Relaxed point defects in CaAl4O7 (C2/c)

Each is one defect in a periodic cell, named by the atoms that it adds and removes. Nearby atoms may have rearranged, and its site needn't be the most stable one. Unless it was free, the lattice is the bulk crystal's, which may come from another functional.

N in place of one O atom (Al32Ca8NO55, charge +1), loosely relaxed in r2SCAN:
96
Lattice="-1.5632 8.8755 5.22 -1.5632 -8.8755 5.22 11.2915 0 5.257" pbc="T T T"
Ca -0.401 1.676 1.341
Al 1.64 -0.8 1.561
O 3.295 -0.515 2.192
O 0.62 -0.56 2.963
O 0.727 2.172 3.354
O -0.96 4.452 3.374
Al 3.715 -0.55 3.949
Al 6.823 -0.509 3.92
Al 0.638 3.779 3.911
Al 0.375 -4.946 4.036
O 5.259 0.273 3.95
O -1.205 -4.187 4.087
Al 0.908 0.669 4.188
O 3.57 -2.189 4.464
O 2.542 0.437 4.842
O 3.4 -4.92 4.88
O 9.909 -0.419 4.915
O 3.505 3.966 4.917
O -0.171 0.459 5.542
O 6.287 -3.953 5.577
O 7.231 -0.499 5.679
O 0.786 3.891 5.666
O 0.74 -4.92 5.783
O -0.235 6.583 5.924
O -0.282 -2.247 6.044
O 6.133 2.163 6.013
Al 2.446 -5.194 6.317
Al 8.891 -0.778 6.288
Al 2.475 3.659 6.292
Ca 4.51 -2.705 6.53
Al 6.039 0.523 6.528
Ca -1.931 1.687 6.517
Al -0.364 4.968 6.516
Al -0.421 -3.847 6.649
O 4.497 -0.3 6.591
Al 2.941 0.507 6.597
Ca 4.457 6.171 6.576
Al 6.532 -5.196 6.79
Al 0.081 -0.735 6.807
Al 6.411 3.671 6.806
O 2.775 -6.705 7.09
O 9.25 -2.299 7.052
O 2.787 2.158 7.079
O 8.238 -4.949 7.362
O 1.731 -0.501 7.442
O 8.051 3.953 7.432
O 2.791 -3.98 7.539
O 2.622 4.922 7.492
O 9.162 0.408 7.554
O -0.982 -0.377 8.147
O 5.351 4.014 8.148
O 5.541 -4.91 8.195
O 6.451 0.508 8.283
O -0.082 4.957 8.284
O 0.115 -3.903 8.352
O 5.376 -2.151 8.621
O -1.081 2.325 8.641
O 5.383 6.733 8.618
Al 1.782 -3.648 8.92
Al 8.106 0.734 8.905
Al 1.618 5.206 8.887
Ca 3.728 -6.168 9.14
Al 8.527 -4.95 9.129
Al 5.233 -0.502 9.112
O 3.685 0.322 9.146
Al 8.603 3.864 9.141
Ca 10.102 -1.724 9.192
Al 2.143 -0.502 9.201
Ca 3.649 2.729 9.17
Al 5.697 -3.652 9.405
Al -0.718 0.81 9.419
Al 5.703 5.216 9.378
O 8.404 -6.56 9.729
O 2.067 -2.146 9.711
O 8.48 2.241 9.671
O 7.402 4.956 9.911
O 7.386 -3.888 10.011
O 0.937 0.523 10.029
O 8.343 -0.469 10.168
O 4.679 -3.966 10.785
O -1.765 0.436 10.772
O 5.629 -0.461 10.876
O 4.599 2.19 11.223
O 9.371 4.221 11.412
Al 7.266 -0.716 11.522
Al 4.445 0.552 11.735
Al 7.79 4.977 11.653
Al 7.578 -3.826 11.772
O 2.896 -0.259 11.755
Al 1.339 0.535 11.789
N 9.167 -4.621 12.299
O 7.491 -2.214 12.367
O 7.561 0.502 12.764
O 4.857 0.542 13.5
Al 6.51 0.816 14.13
Ca 8.553 -1.552 14.361

N in place of one O atom (Al32Ca8NO55, charge +3, atomic moments summing to 1.5 μB), loosely relaxed in r2SCAN:
96
Lattice="-1.5632 8.8755 5.22 -1.5632 -8.8755 5.22 11.2915 0 5.257" pbc="T T T"
Al 1.613 -0.848 1.628
O 3.252 -0.596 2.275
O 0.55 -0.466 2.956
O 0.574 2.241 3.302
Al 0.313 -4.812 3.458
O 5.223 0.205 3.609
Al 0.327 3.873 3.77
Al 6.817 -0.561 3.919
Al 3.687 -0.642 4.094
Al 0.88 0.774 4.169
O -1.214 4.591 4.328
O -1.036 -4.193 4.412
O 3.642 -2.336 4.446
O 3.501 4.012 4.695
O 2.475 0.409 4.856
O 9.84 -0.451 4.956
Al 2.473 -6.198 5.365
O -0.223 0.537 5.508
O 0.867 3.874 5.54
O 7.165 -0.559 5.673
O -0.327 6.596 5.941
O 6.159 2.118 5.983
O -0.397 -2.093 6.089
Al 2.533 3.654 6.139
Al -0.403 4.903 6.235
N 1.514 -4.275 6.287
Al 8.831 -0.832 6.326
O 4.473 -0.346 6.265
Al -0.597 -3.76 6.413
Ca 4.587 -2.792 6.47
Al 6.005 0.49 6.528
Ca 4.566 6.147 6.48
Al 2.941 0.496 6.628
Ca 10.848 1.58 6.618
Al 6.543 -5.229 6.824
O -2.029 -4.714 6.796
Al 0.059 -0.586 6.83
Al 6.521 3.619 6.784
O 2.799 -6.691 7.016
O 2.96 2.189 6.954
O -1.943 4.059 6.969
O 2.255 -3.724 7.157
O 9.25 -2.311 7.158
O 2.815 4.917 7.329
O 8.173 3.897 7.443
O 8.205 -4.937 7.541
O 1.67 -0.382 7.531
O 9.067 0.376 7.586
O 5.418 -4.87 8.124
O -1.039 -0.028 8.104
O 0.103 4.966 8.078
O -0.16 -3.794 8.229
O 5.567 3.981 8.189
O 6.366 0.471 8.276
O 5.363 -2.201 8.596
O 5.427 6.697 8.594
Al 1.77 5.12 8.709
Al 1.432 -3.545 8.915
O 3.731 0.283 8.941
Al 8.003 0.751 8.91
Ca 3.928 2.662 9.022
Ca 3.692 -6.147 9.116
Ca 10.083 -1.525 9.222
Al 5.234 -0.582 9.152
Al 8.516 3.871 9.184
Al 8.615 -4.969 9.294
Al 2.164 -0.403 9.337
Al 5.733 -3.693 9.397
Al 5.768 5.21 9.421
O -0.632 2.628 9.519
Al -0.733 0.839 9.564
O 8.503 -6.621 9.736
O 1.934 -2.095 9.659
O 8.327 2.253 9.707
O 2.008 3.731 9.801
O 7.405 -3.928 10.055
O 0.977 0.744 10.129
O 7.423 4.922 10.099
O 8.284 -0.4 10.218
O 4.719 -4.034 10.769
O -1.806 0.364 10.808
O 4.766 4.882 10.81
O 5.598 -0.578 10.905
O 4.695 2.152 11.215
O 2.927 -0.272 11.5
Al 7.241 -0.816 11.559
Al 4.487 0.531 11.745
Ca 9.189 1.51 11.661
Al 7.715 -3.91 11.814
Al 7.767 4.941 11.835
Al 1.459 0.44 12.18
O 7.638 -2.292 12.379
O 7.478 0.421 12.785
O 4.807 0.534 13.515
Al 6.471 0.777 14.162
Ca 8.528 -1.57 14.429

N in place of one O atom (Al32Ca8NO55, charge +2, atomic moments summing to 0.7 μB), loosely relaxed in r2SCAN:
96
Lattice="-1.5632 8.8755 5.22 -1.5632 -8.8755 5.22 11.2915 0 5.257" pbc="T T T"
Al 1.692 -0.847 1.502
O 3.32 -0.54 2.158
O 0.622 -0.523 2.852
O 0.728 2.184 3.252
O -0.89 4.387 3.315
Al 3.718 -0.557 3.925
Al 6.812 -0.515 3.936
O 5.254 0.271 3.937
Al 0.761 3.743 3.929
Al 0.385 -4.943 4.021
O -1.191 -4.179 4.136
Al 0.922 0.676 4.107
O 3.541 -2.187 4.452
O 2.545 0.464 4.787
O 3.496 3.954 4.885
O 9.907 -0.341 5.007
O -0.159 0.442 5.453
O 6.272 -3.94 5.623
O 7.212 -0.504 5.699
O 0.8 3.853 5.667
O 0.748 -4.945 5.772
O -0.214 6.548 5.864
O -0.28 -2.24 6.015
O 6.12 2.17 6.023
Al 2.465 -5.208 6.294
Al 8.85 -0.805 6.325
Al 2.504 3.667 6.3
Ca 4.498 -2.672 6.52
Al 2.941 0.523 6.547
Al 6.027 0.528 6.547
Ca -1.922 1.628 6.522
Al -0.369 4.947 6.48
Al -0.361 -3.831 6.605
O 4.486 -0.291 6.557
Ca 10.901 1.426 6.556
Ca 4.478 6.203 6.581
Al 0.104 -0.72 6.747
Al 6.521 -5.191 6.826
Al 6.407 3.643 6.868
O 2.779 -6.721 7.064
O 9.253 -2.323 7.066
O 2.801 2.161 7.07
O 8.239 -4.958 7.399
O 1.745 -0.499 7.397
O 2.81 -3.989 7.51
O 8.066 3.888 7.509
O 2.625 4.955 7.465
O 9.147 0.337 7.626
O -0.97 -0.327 8.062
O 5.536 -4.933 8.245
O 5.326 3.995 8.182
O -0.096 4.964 8.246
O 0.14 -3.915 8.312
O 6.441 0.498 8.302
O 5.347 -2.152 8.636
O -1.069 2.337 8.614
O 5.368 6.727 8.638
Al 1.812 -3.649 8.891
Al 1.612 5.209 8.86
Al 8.085 0.713 8.954
Ca 3.725 -6.222 9.121
Al 5.23 -0.507 9.147
O 3.691 0.317 9.146
Al 8.536 -4.928 9.165
Ca 10.099 -1.682 9.178
Al 2.159 -0.514 9.155
Ca 3.634 2.695 9.188
Al 8.587 3.849 9.238
Al 5.694 -3.647 9.411
Al -0.673 0.819 9.364
Al 5.661 5.21 9.404
O 2.093 -2.152 9.686
O 8.478 2.215 9.712
O 8.404 -6.527 9.803
O 7.358 4.947 9.929
O 7.393 -3.848 10.022
O 0.963 0.513 9.995
O 1.818 3.942 10.055
O 8.333 -0.467 10.24
O -1.732 0.363 10.683
O 4.822 -3.911 10.908
O 5.624 -0.443 10.906
O 4.587 2.2 11.251
O 9.361 4.222 11.31
Al 7.241 -0.69 11.582
Al 7.771 4.961 11.66
Al 7.338 -3.763 11.777
O 2.911 -0.266 11.768
Al 1.356 0.522 11.759
Al 4.444 0.565 11.768
N 9.073 -4.316 12.414
O 7.402 -2.19 12.451
O 7.554 0.507 12.841
O 4.847 0.552 13.537
Al 6.48 0.86 14.182
Ca 8.55 -1.42 14.38

N in place of one O atom (Al32Ca8NO55, charge -1), relaxed in r2SCAN:
96
Lattice="-1.5632 8.8755 5.22 -1.5632 -8.8755 5.22 11.2915 0 5.257" pbc="T T T"
Ca -0.196 1.832 1.24
Al 1.673 -0.793 1.565
O 3.345 -0.513 2.175
O 0.675 -0.471 2.961
O 0.527 2.281 3.425
Ca -1.103 -1.739 3.908
Al 3.723 -0.532 3.938
Al 6.853 -0.532 3.893
Al 0.355 3.918 3.942
Al 0.337 -5.044 3.977
O 5.288 0.258 4.012
Al 0.888 0.766 4.187
O 3.515 -2.16 4.463
O 2.565 0.526 4.798
O 3.425 3.98 4.94
O 3.461 -4.873 4.962
O 6.17 -3.973 5.617
O 7.291 -0.467 5.642
O -0.132 0.423 5.558
N 0.646 -5.189 5.738
O 0.731 3.898 5.698
O -0.268 -2.308 6.01
O 6.135 2.188 6.044
O -0.248 6.567 6.025
Al 8.965 -0.734 6.245
Al 2.353 -5.265 6.299
Al 2.398 3.654 6.309
Al -0.395 -3.97 6.537
Al 6.058 0.516 6.473
Ca -1.913 1.698 6.459
Ca 4.379 -2.788 6.564
O 4.5 -0.292 6.608
Al 2.945 0.519 6.563
Al -0.438 4.937 6.559
Ca 4.414 6.124 6.584
Al 0.098 -0.81 6.793
Al 6.439 -5.202 6.85
Al 6.448 3.685 6.868
O 2.891 -6.735 7.099
O 9.263 -2.229 7.077
O 2.758 2.15 7.094
O 1.776 -0.544 7.397
O 8.076 -4.916 7.479
O 9.226 0.516 7.457
O 8.081 4.007 7.511
O 2.627 4.881 7.546
O 2.66 -4.032 7.565
O 5.408 -4.915 8.233
O -0.91 -0.488 8.176
O 6.497 0.461 8.23
O 5.389 3.975 8.232
O -0.065 -3.881 8.333
O -0.065 4.913 8.303
O -1.041 2.238 8.496
O 5.331 -2.191 8.632
O 5.356 6.685 8.651
Al 8.164 0.762 8.827
O 10.077 -4.177 8.941
Al 1.618 -3.676 8.912
Al 1.593 5.19 8.929
Ca -2.665 -1.726 9.121
Al 5.264 -0.522 9.068
O 10.1 4.732 9.081
Ca 3.647 -6.127 9.177
Al 8.524 -4.952 9.245
Al 2.153 -0.538 9.161
O 3.704 0.284 9.184
Ca 3.624 2.747 9.201
Al 8.543 3.94 9.29
Al -0.685 0.785 9.378
Al 5.656 -3.679 9.461
Al 5.672 5.192 9.482
O 8.45 -6.624 9.683
O 1.986 -2.169 9.698
O 8.447 2.253 9.659
O 0.99 0.526 10.003
O 8.4 8.374 10.049
O 7.308 -3.943 10.085
O 8.408 -0.468 10.075
O 7.309 4.918 10.128
O -1.709 0.396 10.742
O 4.617 -3.97 10.839
O 5.694 -0.475 10.831
O 4.577 2.174 11.248
Al 7.354 -0.737 11.451
O 9.307 4.137 11.606
O 9.267 -4.669 11.684
Al 4.489 0.512 11.702
O 2.938 -0.313 11.792
Al 1.397 0.525 11.759
Al 7.725 -3.883 11.863
Al 7.777 4.955 11.92
O 7.645 -2.216 12.301
O 7.598 0.512 12.668
O 4.914 0.473 13.461
Al 6.582 0.761 14.069

N in place of one O atom (Al32Ca8NO55, atomic moments summing to 0.7 μB), loosely relaxed in r2SCAN:
96
Lattice="-1.5632 8.8755 5.22 -1.5632 -8.8755 5.22 11.2915 0 5.257" pbc="T T T"
Al 1.622 -0.764 1.59
O 3.291 -0.498 2.195
O 0.594 -0.477 2.973
O 0.511 2.259 3.391
Al 0.327 -4.958 3.781
Al 6.811 -0.539 3.91
Al 0.383 3.898 3.913
Al 3.694 -0.532 3.95
O 5.254 0.267 3.964
O -1.174 4.704 3.985
Al 0.844 0.759 4.199
O 3.564 -2.175 4.447
O 2.513 0.496 4.807
O 3.488 3.953 4.88
O -0.185 -8.389 5.594
N 0.792 -4.94 5.615
O 6.25 -3.964 5.609
O -0.186 0.463 5.579
O 7.218 -0.508 5.669
O 0.8 3.92 5.663
O -0.279 -2.269 6.008
O 6.157 2.163 6.037
O -0.27 6.618 5.994
Al 2.515 -5.228 6.27
Al 8.883 -0.772 6.277
Al 2.465 3.661 6.265
Al -0.431 -3.9 6.549
Ca 4.467 -2.735 6.531
Al 6.026 0.512 6.518
Al -0.389 4.966 6.478
O 4.469 -0.294 6.569
Al 2.914 0.517 6.564
Ca 10.877 1.713 6.564
O -1.935 4.138 6.596
Ca 4.476 6.146 6.552
Al 6.476 -5.213 6.822
Al 0.059 -0.768 6.812
Al 6.49 3.664 6.838
O 2.837 -6.725 7.075
O 9.215 -2.267 7.082
O 2.795 2.161 7.069
O 8.141 -4.966 7.423
O 1.728 -0.508 7.416
O 8.158 3.94 7.442
O 2.71 -3.976 7.5
O 9.127 0.462 7.51
O 2.722 4.891 7.495
O 5.452 -4.924 8.21
O -0.97 -0.479 8.194
O 5.481 3.959 8.231
O 0.023 4.938 8.241
O -0.013 -3.918 8.302
O 6.43 0.485 8.28
O 5.358 -2.187 8.631
O -1.099 2.24 8.593
O 5.394 6.69 8.638
Al 1.673 -3.683 8.877
Al 8.093 0.756 8.888
Al 1.681 5.193 8.87
O 10.058 -4.133 9.101
Al 5.236 -0.539 9.124
Ca 3.707 2.716 9.149
Ca 3.694 -6.171 9.17
Al 8.527 -4.973 9.177
Ca 10.109 -1.717 9.172
Al 2.128 -0.538 9.172
O 3.682 0.274 9.175
Al 8.556 3.905 9.197
Al 5.685 -3.684 9.434
Al -0.729 0.763 9.42
Al 5.726 5.198 9.458
O 8.417 -6.613 9.697
O 2.007 -2.181 9.681
O 8.429 2.258 9.689
O 7.354 -3.944 10.039
O 0.944 0.497 10.023
O 8.348 -0.47 10.124
O 1.986 3.992 10.121
O 7.393 4.927 10.075
O 8.354 8.407 10.121
O 4.672 -3.982 10.826
O 5.646 -0.512 10.886
O 4.585 2.162 11.239
Al 7.31 -0.771 11.497
Al 4.459 0.516 11.736
O 9.312 -4.719 11.808
Al 7.759 -3.909 11.786
O 2.908 -0.305 11.784
Al 1.358 0.51 11.777
Ca 9.324 1.691 11.767
Al 7.792 4.95 11.846
O 7.644 -2.27 12.305
O 7.56 0.46 12.729
O 4.867 0.492 13.497
Al 6.532 0.761 14.109
Ca 8.551 -1.726 14.39

One interstitial H atom (Al32Ca8HO56, charge +1), loosely relaxed in r2SCAN:
97
Lattice="-1.5632 8.8755 5.22 -1.5632 -8.8755 5.22 11.2915 0 5.257" pbc="T T T"
Al 1.605 -0.773 1.588
O 3.252 -0.497 2.22
O 0.533 -0.406 2.936
H 1.776 2.409 2.996
O 0.867 2.3 3.353
Al 0.354 4.07 3.742
Al 0.377 -4.944 3.832
Al 6.785 -0.529 3.944
O 5.237 0.284 3.9
Al 3.71 -0.566 3.97
O -1.186 -4.161 4.181
Al 0.874 0.682 4.248
O 3.604 -2.218 4.432
O 2.506 0.432 4.83
O 3.461 3.925 4.78
O 9.881 -0.404 4.973
O 0.774 3.957 5.531
O -0.212 -8.401 5.587
O 0.823 -4.915 5.605
O 6.265 -3.956 5.628
O -0.222 0.519 5.566
O 7.179 -0.504 5.701
O -0.325 -2.212 5.971
O 6.147 2.172 6.033
O -0.316 6.621 5.995
Al 2.476 -5.19 6.218
Al 2.439 3.674 6.181
Al 8.831 -0.766 6.324
Al -0.429 -3.896 6.355
Al -0.413 4.952 6.439
Ca 4.506 -2.707 6.538
O 4.466 -0.295 6.519
Ca 10.821 1.612 6.491
Ca 4.469 6.177 6.536
Al 2.913 0.513 6.603
Al 6.006 0.537 6.555
O -1.98 4.175 6.706
Al 6.497 -5.206 6.837
O -1.942 -4.758 6.817
Al 0.022 -0.738 6.812
Al 6.474 3.674 6.831
O 2.773 2.182 7.012
O 2.669 -6.694 7.084
O 9.18 -2.269 7.113
O 8.179 -4.938 7.448
O 2.768 -3.963 7.447
O 1.681 -0.481 7.427
O 8.151 3.919 7.444
O 2.703 4.904 7.415
O 9.093 0.458 7.566
O 5.508 -4.927 8.246
O 0.061 -3.891 8.151
O -1.02 -0.433 8.178
O 5.469 3.967 8.227
O 0.031 4.928 8.209
O 6.394 0.521 8.316
O 5.408 -2.175 8.648
O -1.096 2.266 8.62
O 5.37 6.711 8.642
Al 1.713 -3.663 8.807
Al 1.696 5.169 8.824
Al 8.053 0.776 8.935
Ca 3.713 -6.158 9.142
O 3.666 0.275 9.094
Ca 3.701 2.693 9.117
Al 8.547 -4.958 9.19
Ca 10.045 -1.675 9.185
Al 2.107 -0.528 9.189
Al 5.222 -0.538 9.157
Al 8.517 3.91 9.191
O 10.062 4.733 9.312
Al -0.741 0.778 9.426
Al 5.692 5.21 9.445
Al 5.721 -3.674 9.46
O 8.407 -6.594 9.708
O 2.026 -2.185 9.658
O 8.449 2.275 9.721
O 0.912 0.49 10.038
O 1.95 3.924 10.05
O 7.4 -3.942 10.089
O 7.37 4.952 10.052
O 8.301 -0.451 10.166
O 4.678 -3.962 10.83
O 5.603 -0.515 10.92
O 4.593 2.174 11.247
Al 7.268 -0.786 11.535
O 2.873 -0.255 11.727
Al 7.78 -3.927 11.839
Al 1.308 0.535 11.801
Al 4.434 0.537 11.766
Ca 9.269 1.699 11.837
Al 7.761 4.98 11.79
O 7.636 -2.284 12.336
O 7.512 0.437 12.777
O 4.825 0.511 13.526
Al 6.479 0.78 14.135
Ca 8.505 -1.648 14.411

One interstitial H atom (Al32Ca8HO56, charge -1), relaxed in r2SCAN:
97
Lattice="-1.5632 8.8755 5.22 -1.5632 -8.8755 5.22 11.2915 0 5.257" pbc="T T T"
Al 1.672 -0.8 1.593
O 3.331 -0.493 2.19
O 0.648 -0.488 2.97
O 0.501 2.229 3.35
Al 0.386 -4.986 3.83
Al 0.358 3.897 3.787
Ca -1.143 -1.722 3.862
Al 6.765 -0.505 3.948
O 5.245 0.39 3.866
Al 3.723 -0.486 3.959
O -1.159 -4.185 4.114
Al 0.865 0.762 4.192
O 3.517 -2.129 4.455
O 2.53 0.544 4.809
O 3.496 4.008 4.858
O 10.045 -0.367 4.972
O 0.836 -4.947 5.604
O -0.16 0.442 5.571
O 0.794 3.9 5.581
O 6.302 -3.894 5.673
O 7.198 -0.337 5.676
O -0.258 -2.274 5.986
O -0.232 6.575 6.008
Al 8.847 -0.987 6.135
O 6.058 2.28 6.09
Al 2.489 -5.169 6.23
Al 2.449 3.685 6.221
Al -0.412 -3.947 6.401
Ca 4.499 -2.681 6.51
O 4.495 -0.241 6.495
Ca -1.91 1.65 6.526
Al -0.376 4.915 6.469
Ca 4.414 6.164 6.547
Al 2.934 0.559 6.577
Al 6.025 0.623 6.558
Ca 10.831 1.524 6.561
O -1.97 -4.733 6.674
O -1.906 4.067 6.711
Al 0.091 -0.79 6.804
Al 6.521 -5.168 6.853
Al 6.46 3.78 6.862
O 2.815 -6.663 7.044
O 9.329 -2.399 7.081
O 2.816 2.212 7.064
O 1.746 -0.473 7.42
O 8.158 3.906 7.436
O 2.654 4.929 7.442
O 8.18 -4.977 7.512
O 2.735 -3.942 7.472
O 9.13 0.202 7.502
O 5.492 -4.892 8.247
O 0.02 -3.954 8.199
O -0.956 -0.485 8.178
O 5.48 4.189 8.232
O 0.029 4.925 8.245
O 6.445 0.545 8.308
O 5.416 -2.138 8.62
O -1.048 2.227 8.612
O 4.963 6.752 8.639
Al 1.668 -3.65 8.83
Al 8.151 0.633 8.864
Al 1.68 5.239 8.856
Ca 3.685 -6.103 9.149
Al 5.266 -0.5 9.144
O 3.723 0.323 9.087
Ca 3.79 2.834 9.137
Al 8.564 -4.966 9.25
Ca -2.726 -1.717 9.178
Al 2.169 -0.491 9.191
Al 8.579 3.773 9.172
O 10.083 4.688 9.28
Al 5.733 -3.632 9.448
Al -0.699 0.742 9.421
Al 5.798 5.436 9.531
O 2 -2.149 9.638
O 8.637 2.114 9.616
O 8.401 -6.605 9.737
O 0.963 0.521 10.023
H 6.827 6.755 10.034
O 7.395 -3.913 10.085
O 8.335 -0.566 10.136
O 1.988 4.021 10.093
O 7.346 4.551 10.123
O 4.707 -3.875 10.834
O -1.709 0.427 10.803
O 5.655 -0.48 10.899
O 4.614 2.203 11.269
Al 7.309 -0.782 11.528
O 2.926 -0.241 11.661
Al 7.774 -3.911 11.843
Al 1.376 0.56 11.789
Al 4.48 0.551 11.76
Al 7.81 4.833 11.799
O 7.61 -2.273 12.369
O 7.565 0.478 12.732
O 4.89 0.44 13.51
Al 6.55 0.77 14.133

One interstitial H atom (Al64Ca16HO112, atomic moments summing to 0.6 μB), relaxed in r2SCAN:
193
Lattice="-3.1265 8.8755 10.44 3.1265 8.8755 -10.44 -11.2915 8.8755 -5.257" pbc="T T T"
O -7.574 17.291 -12.725
Al -4.926 14.082 -12.049
Al -7.341 18.516 -11.484
O -4.594 15.582 -11.247
O -4.676 12.848 -10.82
O -1.922 13.783 -10.095
O -8.363 18.215 -10.102
O -7.374 12.817 -10.048
O -2.01 11.052 -9.67
O -8.438 15.487 -9.688
Al -5.706 12.553 -9.439
O -10.118 13.031 -9.167
Al -8.562 13.84 -9.194
Ca -3.688 15.036 -9.158
O -10.118 21.91 -9.169
Al -1.675 12.55 -8.864
Al -8.108 16.983 -8.876
O -5.375 11.055 -8.632
O -0.008 12.817 -8.257
O -6.441 17.257 -8.268
O 0.961 9.346 -8.19
O -5.458 13.795 -8.217
O -2.707 12.848 -7.486
O -9.135 17.276 -7.494
O -1.732 9.375 -7.418
O -8.153 13.813 -7.438
O -9.208 11.14 -7.078
O -2.793 15.58 -7.061
O -9.219 20.015 -7.076
Al -0.066 9.644 -6.808
Al -6.485 14.09 -6.835
Al -2.916 8.348 -6.566
Al -9.335 12.786 -6.582
Al -2.918 17.227 -6.564
Al -9.343 21.663 -6.583
O -10.898 22.475 -6.558
Ca 1.951 7.159 -6.521
Al -6.028 8.343 -6.52
O -4.474 9.157 -6.541
Ca -4.471 11.595 -6.539
Al 0.392 12.79 -6.498
O -10.895 13.591 -6.548
Al -6.031 17.232 -6.513
O -4.473 18.038 -6.545
Al -8.882 9.639 -6.271
Al -2.459 14.08 -6.255
Al -8.887 18.515 -6.27
O 0.262 11.143 -6.001
O -6.154 15.584 -6.021
O -7.219 9.358 -5.664
O -7.219 18.255 -5.662
O 0.186 8.408 -5.58
O -6.231 12.861 -5.607
O -0.793 13.816 -5.646
O -9.918 9.353 -4.894
O -3.486 13.783 -4.873
O -9.918 18.222 -4.89
O -2.506 8.375 -4.81
O -8.924 12.815 -4.823
O -2.512 17.254 -4.807
O -8.936 21.696 -4.826
O -3.559 11.047 -4.453
O -9.996 15.487 -4.465
O -9.998 24.369 -4.466
Al -0.841 8.111 -4.199
Al -7.251 12.553 -4.225
Al -7.271 21.427 -4.215
Al -3.692 9.4 -3.957
Al -10.117 13.838 -3.973
Al -3.698 18.28 -3.954
Al -10.125 22.72 -3.975
Al -0.382 4.966 -3.892
Ca -5.247 6.147 -3.93
O -5.239 8.569 -3.934
Al -6.788 9.384 -3.911
Ca 1.167 10.598 -3.911
O -11.677 13.033 -3.936
Al -0.383 13.843 -3.889
Ca -5.251 15.033 -3.933
O -5.256 17.473 -3.933
Al -6.813 18.281 -3.904
O -11.681 21.91 -3.949
Al -9.667 8.12 -3.664
Al -9.668 16.988 -3.661
Al -3.234 12.547 -3.646
O -6.816 11.051 -3.471
O -0.508 6.612 -3.392
O -0.512 15.49 -3.392
O -6.939 19.929 -3.409
O -8.002 8.397 -3.054
O -8.002 17.258 -3.054
O -1.567 3.941 -3.037
O -0.596 9.344 -2.967
O -1.567 12.817 -3.037
O -7.017 13.774 -2.979
O -7.021 22.661 -2.987
O -4.263 3.971 -2.266
H -8.631 11.334 -2.294
O -4.261 12.848 -2.264
O -10.699 17.285 -2.282
O -3.294 9.377 -2.197
O -9.722 13.814 -2.21
O -3.293 18.253 -2.197
O -9.719 22.69 -2.217
O -10.781 20.018 -1.86
O -4.35 6.702 -1.836
O -10.869 11.137 -1.829
O -4.35 15.582 -1.844
Al -1.627 9.643 -1.589
Al -8.053 14.08 -1.604
Al -1.627 18.518 -1.587
Al -10.925 12.799 -1.365
Al -10.906 21.665 -1.365
Al -1.163 3.912 -1.28
Ca 0.387 7.157 -1.297
Al -7.601 8.357 -1.294
Al -4.485 8.352 -1.349
O -6.043 9.163 -1.335
Ca -6.033 11.607 -1.325
Al -1.163 12.79 -1.279
Ca 0.39 16.036 -1.301
Al -7.595 17.231 -1.297
Al -4.482 17.228 -1.345
O -6.038 18.039 -1.324
Ca -6.034 20.476 -1.32
Al -10.45 18.519 -1.053
Al -4.016 5.203 -1.033
Al -4.013 14.084 -1.037
O -1.295 2.266 -0.784
O -1.292 11.142 -0.784
O -7.72 15.584 -0.807
O -2.348 4.936 -0.425
O -1.381 8.41 -0.359
O -8.8 9.366 -0.437
O -2.348 13.817 -0.428
O -1.379 17.284 -0.357
O -8.783 18.254 -0.444
O -7.784 12.876 -0.348
O -5.04 13.79 0.345
O -11.48 18.224 0.327
O -4.08 8.383 0.411
O -10.498 12.827 0.39
O -4.078 17.254 0.412
O -5.135 11.055 0.766
O -11.567 15.493 0.752
Al -2.413 8.114 1.019
Al -8.836 12.557 1.009
Al -2.413 16.987 1.022
Al -11.689 13.845 1.247
Ca -0.404 1.716 1.307
Al -1.944 4.967 1.335
O -6.822 8.602 1.279
Al -8.383 9.405 1.317
Al -5.264 9.409 1.266
Ca -0.393 10.595 1.308
Al -1.947 13.843 1.33
Ca -6.818 15.03 1.282
O -6.821 17.471 1.287
Al -8.376 18.282 1.314
Al -5.264 18.279 1.265
Al -4.8 12.553 1.572
Al -11.231 16.99 1.557
O -2.078 6.616 1.824
O -8.51 11.053 1.809
O -2.076 15.489 1.827
O -2.165 9.349 2.25
O -3.132 12.816 2.182
O -8.584 13.785 2.241
O -9.564 17.255 2.164
O -12.263 17.284 2.936
O -4.859 9.378 3.023
O -5.829 12.844 2.953
O -11.281 13.81 3.004
O -5.916 15.577 3.376
Al -3.192 9.645 3.631
Al -9.617 14.077 3.617
O -1.185 4.739 3.921
Ca -1.178 7.165 3.918
Ca -7.599 11.601 3.898
Al -2.728 12.788 3.939
O -1.172 13.597 3.918
Al -5.581 14.079 4.181
O -2.856 11.142 4.438
O -9.281 15.574 4.421
O -9.366 12.843 4.846
O -3.914 13.814 4.791
O -2.944 8.412 4.861
O -6.609 13.78 5.563
O -6.697 11.051 5.988
Al -3.972 8.113 6.242
Ca -1.955 10.595 6.53
Al -6.36 12.548 6.794
O -3.724 9.347 7.472
